Relaxed structures from a DFT study of the aqueous cleavage of the Ge-Si bond of GeH2(SiH3)-SiH3 (a cluster model of SiGe) by HCl; 3 further explicit waters, its parts already together

They can include metastable forms and fragments. Learned potentials proposed many of the starting structures.

The reactants' complex (1 Cl, 1 Ge, 15 H, 3 O and 2 Si atoms, singlet), relaxed in B3LYP-D4 in a continuum of water:
22
pbc="F F F"
Si 0.79 -1.947 1.644
Ge 0.284 0.382 1.848
Si -2.076 0.763 1.859
Cl -1.389 2.225 -1.985
O 1.418 -0.771 -1.754
O 1.643 1.718 -1.98
O -1.081 -0.822 -1.819
H 0.447 -2.644 2.912
H 2.234 -2.164 1.365
H -0.004 -2.561 0.549
H 0.949 1.174 0.706
H 0.884 0.905 3.174
H -2.397 2.211 1.773
H -2.653 0.231 3.123
H -2.722 0.056 0.724
H 0.365 -0.874 -1.772
H 1.593 0.265 -1.852
H 1.784 -1.219 -2.537
H 0.682 1.983 -1.976
H 2.014 2.096 -1.166
H -1.477 -1.16 -1
H -1.288 0.153 -1.837

The products' complex (1 Cl, 1 Ge, 15 H, 3 O and 2 Si atoms, singlet), relaxed in B3LYP-D4 in a continuum of water:
22
pbc="F F F"
Si 0.474 1.745 -0.769
Ge 1.611 0.56 0.962
Si -2.686 0.918 1.978
Cl 0.813 1.552 2.882
O -1.157 -2.146 -0.4
O 0.687 -2.021 -2.441
O 2.618 -0.642 -1.106
H -0.368 0.808 -1.549
H -0.376 2.813 -0.189
H 1.487 2.359 -1.665
H 1.211 -0.892 1.249
H 3.107 0.834 1.155
H -4.077 0.632 1.541
H -2.46 0.298 3.305
H -1.748 0.342 0.986
H -2.498 2.385 2.062
H -1.908 -1.557 -0.574
H -0.702 -1.73 0.35
H 0.945 -2.93 -2.656
H -0.007 -2.107 -1.742
H 3.081 -0.072 -1.738
H 1.954 -1.148 -1.642
